Relaxed crystal structures

Li2Ti2VN5 (P-3m1), relaxed in r2SCAN:
{"group": "P-3m1", "cell": {"a": 2.934, "c": 12.749}, "sites": [["Li", "2c", 0, 0, 0.2062], ["Ti", "2d", "1/3", "2/3", 0.3955], ["V", "1a", 0, 0, 0], ["N", "1b", 0, 0, 0.5], ["N", "2d", "1/3", "2/3", 0.681], ["N", "2d", "1/3", "2/3", 0.917]]}

Li2Ti2VN5 (Cm), relaxed in r2SCAN:
{"group": "Cm", "cell": {"a": 10.045, "b": 2.926, "c": 7.29, "beta": 120.26}, "sites": [["V", "2a", 0.012, 0, 0.992], ["Ti", "2a", 0.5823, 0, 0.3675], ["Ti", "2a", 0.3971, 0, 0.5756], ["Li", "2a", 0.2004, 0, 0.7718], ["Li", "2a", 0.7896, 0, 0.1382], ["N", "2a", 0.9904, 0, 0.455], ["N", "2a", 0.5734, 0, 0.8602], ["N", "2a", 0.4119, 0, 0.0563], ["N", "2a", 0.176, 0, 0.2507], ["N", "2a", 0.7943, 0, 0.635]]}

Li2Ti2VN5 (Cmc21), relaxed in r2SCAN:
{"group": "Cmc2_1", "cell": {"a": 16.538, "b": 6.208, "c": 4.167}, "sites": [["V", "4a", 0, 0.3426, 0], ["Li", "8b", 0.0951, 0.8518, -0.0406], ["Ti", "8b", 0.1948, 0.3298, -0.0439], ["N", "4a", 0, 0.3677, 0.4376], ["N", "8b", 0.0942, 0.8067, 0.454], ["N", "8b", 0.2075, 0.3512, 0.453]]}

LiVN2 (Pmc21), no spin, relaxed in r2SCAN:
{"group": "Pmc2_1", "cell": {"a": 3.158, "b": 6.127, "c": 4.155}, "sites": [["V", "2a", 0, 0.3438, 0], ["Li", "2b", 0.5, 0.8517, 0.9715], ["N", "2a", 0, 0.3648, 0.4493], ["N", "2b", 0.5, 0.807, 0.4651]]}

Li2Ti2VN5 (C2/c), relaxed in r2SCAN:
{"group": "C2/c", "cell": {"a": 8.957, "b": 5.998, "c": 8.05, "beta": 100.27}, "sites": [["Li", "8f", 0.105, 0.1633, 0.4575], ["Ti", "8f", 0.1949, 0.3327, 0.1507], ["V", "4e", 0, 0.6603, 0.25], ["N", "4e", 0, 0.357, 0.25], ["N", "8f", 0.1008, 0.191, 0.9384], ["N", "8f", 0.1981, 0.3483, 0.6667]]}

Li2Ti2VN5 (Cc), relaxed in r2SCAN:
{"group": "Cc", "cell": {"a": 9.148, "b": 5.873, "c": 8.004, "beta": 98.46}, "sites": [["V", "4a", 0.016, 0.3258, 0.242], ["Ti", "4a", 0.0985, 0.8279, 0.4392], ["Ti", "4a", 0.8923, 0.8243, 0.0591], ["Li", "4a", 0.2003, 0.3216, 0.649], ["Li", "4a", 0.7959, 0.3395, 0.865], ["N", "4a", -0.0088, 0.6483, 0.251], ["N", "4a", 0.0753, 0.1595, 0.4336], ["N", "4a", 0.9139, 0.1665, 0.0757], ["N", "4a", 0.1863, 0.6695, 0.6495], ["N", "4a", 0.7909, 0.6789, 0.8733]]}

Li2Ti2VN5 (Cc), relaxed in r2SCAN:
{"group": "Cc", "cell": {"a": 9.022, "b": 6.01, "c": 7.994, "beta": 99.92}, "sites": [["Ti", "4a", 0, 0.343, 0.25], ["Li", "4a", 0.1119, 0.8408, 0.4598], ["Li", "4a", 0.8978, 0.8498, 0.0419], ["V", "4a", 0.1854, 0.3194, 0.6602], ["Ti", "4a", 0.8098, 0.3152, 0.8548], ["N", "4a", 0.0056, 0.6683, 0.2444], ["N", "4a", 0.1128, 0.1933, 0.4521], ["N", "4a", 0.9069, 0.1869, 0.0558], ["N", "4a", 0.2067, 0.6196, 0.6718], ["N", "4a", 0.799, 0.6437, 0.8291]]}

Li2Ti2VN5 (Ama2), relaxed in r2SCAN:
{"group": "Ama2", "cell": {"a": 6.197, "b": 15.072, "c": 4.122}, "sites": [["Li", "4b", 0.25, 0.0004, 0], ["Li", "4b", 0.25, 0.8118, 0.002], ["Ti", "8c", -0.0196, 0.101, 0.5023], ["V", "4b", 0.25, 0.1824, 0.039], ["N", "4b", 0.25, -0.0099, 0.5004], ["N", "8c", 0.0217, 0.1103, -0.0012], ["N", "4b", 0.25, 0.1826, 0.4791], ["N", "4b", 0.25, 0.8111, 0.4979]]}

Li2Ti2VN5 (C2), relaxed in r2SCAN:
{"group": "I2", "cell": {"a": 6.467, "b": 4.116, "c": 6.948, "beta": 90.03}, "sites": [["V", "2a", 0, 0.02, 0], ["Li", "4c", 0.3011, 0.4589, 0.8776], ["Ti", "4c", 0.0962, 0.4574, 0.3187], ["N", "2a", 0, 0.4304, 0], ["N", "4c", 0.3064, 0.958, 0.9204], ["N", "4c", 0.0987, 0.9558, 0.2625]]}

Li2Ti2VN5 (Cm), relaxed in r2SCAN:
{"group": "Cm", "cell": {"a": 9.426, "b": 4.052, "c": 6.549, "beta": 132.75}, "sites": [["Li", "2a", 0, 0, 0], ["Li", "2a", 0.1976, 0, 0.5915], ["Ti", "2a", 0.3928, 0, 0.1941], ["Ti", "2a", 0.6132, 0, 0.8077], ["V", "2a", 0.7688, 0, 0.3905], ["N", "2a", 0.1226, 0, 0.8251], ["N", "2a", 0.3334, 0, 0.4364], ["N", "2a", 0.5388, 0, 0.0585], ["N", "2a", 0.6979, 0, 0.5838], ["N", "2a", 0.8805, 0, 0.1898]]}

Li2Ti2VN5 (P-1), relaxed in r2SCAN:
{"group": "P-1", "cell": {"a": 9.028, "b": 6.038, "c": 5.422, "alpha": 56.67, "beta": 61.22, "gamma": 69.95}, "sites": [["V", "2i", 0.0417, 0.9292, 0.7793], ["Li", "2i", 0.2437, 0.3455, 0.7449], ["Li", "2i", 0.8514, 0.5423, 0.741], ["Ti", "2i", 0.4493, 0.7306, 0.7482], ["Ti", "2i", 0.6589, 0.1284, 0.7515], ["N", "2i", 0.0405, 0.2269, 0.7746], ["N", "2i", 0.2472, 0.7028, 0.7304], ["N", "2i", 0.8613, 0.8866, 0.7454], ["N", "2i", 0.4636, 0.0503, 0.7482], ["N", "2i", 0.6343, 0.4492, 0.7695]]}

Li2Ti2VN5 (P21/c), relaxed in r2SCAN:
{"group": "P2_1/c", "cell": {"a": 17.392, "b": 5.872, "c": 5.434, "beta": 128.81}, "sites": [["Li", "4e", 0.0482, 0.8296, 0.2334], ["V", "4e", 0.1431, 0.3256, 0.2074], ["Ti", "4e", 0.2466, 0.8398, 0.2556], ["Li", "4e", 0.3491, 0.3209, 0.2651], ["Ti", "4e", 0.449, 0.8365, 0.2468], ["N", "4e", 0.0645, 0.1796, 0.2775], ["N", "4e", 0.1618, 0.644, 0.2755], ["N", "4e", 0.2403, 0.1654, 0.2707], ["N", "4e", 0.3478, 0.6892, 0.2551], ["N", "4e", 0.4617, 0.1618, 0.2728]]}

Li2Ti2VN5 (P21/c), relaxed in r2SCAN:
{"group": "P2_1/c", "cell": {"a": 31.61, "b": 5.877, "c": 5.439, "beta": 120.95}, "sites": [["V", "4e", 0.0275, 0.6811, 0.3899], ["Li", "4e", 0.0734, 0.3295, 0.2339], ["Li", "4e", 0.1234, 0.6698, 0.1153], ["V", "4e", 0.1698, 0.3253, -0.0309], ["Ti", "4e", 0.2218, 0.8398, 0.2843], ["Li", "4e", 0.2728, 0.1789, 0.132], ["Ti", "4e", 0.323, 0.8364, 0.0018], ["Ti", "4e", 0.3737, 0.3365, 0.351], ["Li", "4e", 0.4242, 0.68, 0.2132], ["Ti", "4e", 0.4747, 0.3364, 0.0755], ["N", "4e", 0.0184, 0.3573, 0.3754], ["N", "4e", 0.0672, 0.6823, 0.2344], ["N", "4e", 0.1304, 0.32, 0.1227], ["N", "4e", 0.1796, 0.8565, 0.4689], ["N", "4e", 0.2184, 0.1651, 0.245], ["N", "4e", 0.2724, 0.8108, 0.139], ["N", "4e", 0.3292, 0.1616, 0.0192], ["N", "4e", 0.3676, 0.6618, 0.3328], ["N", "4e", 0.4242, 0.3138, 0.2129], ["N", "4e", 0.4809, 0.6618, 0.0937]]}

Li2Ti2VN5 (P-1), relaxed in r2SCAN:
{"group": "P-1", "cell": {"a": 17.329, "b": 5.902, "c": 5.414, "alpha": 89.48, "beta": 50.82, "gamma": 89.94}, "sites": [["Li", "2i", 0.2011, 0.5689, 0.7478], ["V", "2i", 0.2965, 0.0747, 0.7671], ["Ti", "2i", 0.3971, 0.5811, 0.7505], ["Li", "2i", 0.5002, 0.0713, 0.7509], ["Ti", "2i", 0.6012, 0.5947, 0.7532], ["Li", "2i", 0.0945, 0.0845, 0.7505], ["V", "2i", 0.9894, 0.5764, 0.7902], ["Ti", "2i", 0.9012, 0.0867, 0.7576], ["Li", "2i", 0.8069, 0.5853, 0.735], ["Ti", "2i", 0.706, 0.0866, 0.7265], ["N", "2i", 0.2068, 0.9289, 0.748], ["N", "2i", 0.3113, 0.3902, 0.7303], ["N", "2i", 0.386, 0.9108, 0.7597], ["N", "2i", 0.5002, 0.4374, 0.7487], ["N", "2i", 0.6111, 0.9153, 0.7388], ["N", "2i", 0.085, 0.4301, 0.7715], ["N", "2i", 0.9959, 0.8937, 0.7338], ["N", "2i", 0.9099, 0.4136, 0.7503], ["N", "2i", 0.7974, 0.9381, 0.7755], ["N", "2i", 0.6897, 0.4142, 0.7712]]}

Li2Ti2VN5 (P-1), relaxed in r2SCAN:
{"group": "P-1", "cell": {"a": 5.194, "b": 4.172, "c": 9.204, "alpha": 90.22, "beta": 89.72, "gamma": 66.18}, "sites": [["Li", "2i", 0.7033, 0.6464, 0.054], ["V", "2i", 0.1149, 0.0067, 0.1397], ["Ti", "2i", 0.5355, 0.2323, 0.2427], ["Li", "2i", 0.9128, 0.5443, 0.3522], ["Ti", "2i", 0.2978, 0.849, 0.4499], ["N", "2i", 0.7388, 0.1288, 0.0557], ["N", "2i", 0.1312, 0.3998, 0.15], ["N", "2i", 0.4662, 0.7605, 0.2465], ["N", "2i", 0.9031, 0.0475, 0.3474], ["N", "2i", 0.3359, 0.332, 0.4448]]}

Li2Ti2NbN5 (C2/c), no spin, relaxed in r2SCAN:
{"group": "C2/c", "cell": {"a": 9.257, "b": 6.081, "c": 8.184, "beta": 99.35}, "sites": [["Li", "8f", 0.1082, 0.1593, 0.4532], ["Ti", "8f", 0.1932, 0.3221, 0.1518], ["Nb", "4e", 0, 0.6622, 0.25], ["N", "4e", 0, 0.3402, 0.25], ["N", "8f", 0.1075, 0.1848, 0.9458], ["N", "8f", 0.2013, 0.357, 0.6678]]}

Li2Ti2NbN5 (C2/m), no spin, relaxed in r2SCAN:
{"group": "C2/m", "cell": {"a": 9.913, "b": 4.129, "c": 9.449, "beta": 92.5}, "sites": [["Li", "4i", 0.052, 0, 0.3522], ["Li", "4i", 0.1569, 0, 0.0495], ["Ti", "4i", 0.25, 0, 0.7579], ["Ti", "4i", 0.3484, 0, 0.4573], ["Nb", "4i", 0.4538, 0, 0.1539], ["N", "4i", 0.075, 0, 0.8431], ["N", "4i", 0.1724, 0, 0.5512], ["N", "4i", 0.2629, 0, 0.2541], ["N", "4i", 0.3674, 0, 0.9377], ["N", "4i", 0.4548, 0, 0.6467]]}

Li2Ti2VN5 (C2/c), relaxed in r2SCAN:
{"group": "C2/c", "cell": {"a": 6.037, "b": 17.024, "c": 8.366, "beta": 90.57}, "sites": [["V", "8f", 0.8415, 0.2985, 0.1373], ["Li", "8f", 0.3393, 0.2001, 0.1191], ["Li", "8f", 0.3358, 0.3979, 0.1254], ["Ti", "8f", 0.8362, 0.1045, 0.1235], ["Ti", "8f", 0.8295, 0.4999, 0.1253], ["N", "8f", 0.1345, 0.2989, 0.1363], ["N", "8f", 0.6929, 0.2042, 0.1195], ["N", "8f", 0.6928, 0.397, 0.1193], ["N", "8f", 0.1556, 0.0935, 0.1321], ["N", "8f", 0.1536, 0.5069, 0.1248]]}

Li2Ti2VN5 (P-1), relaxed in r2SCAN:
{"group": "P-1", "cell": {"a": 5.422, "b": 5.457, "c": 8.058, "alpha": 82.66, "beta": 83.84, "gamma": 66.46}, "sites": [["Li", "2i", 0.014, 0.3897, 0.3505], ["Li", "2i", 0.2359, 0.5565, 0.9486], ["Ti", "2i", 0.1618, 0.8506, 0.2473], ["Ti", "2i", 0.4426, 0.7602, 0.5546], ["V", "2i", 0.3549, 0.0337, 0.8547], ["N", "2i", 0.0642, 0.3119, 0.855], ["N", "2i", 0.1889, 0.8412, 0.7434], ["N", "2i", 0.2563, 0.5789, 0.433], ["N", "2i", 0.3812, 0.0224, 0.3479], ["N", "2i", 0.4092, 0.8102, 0.0533]]}
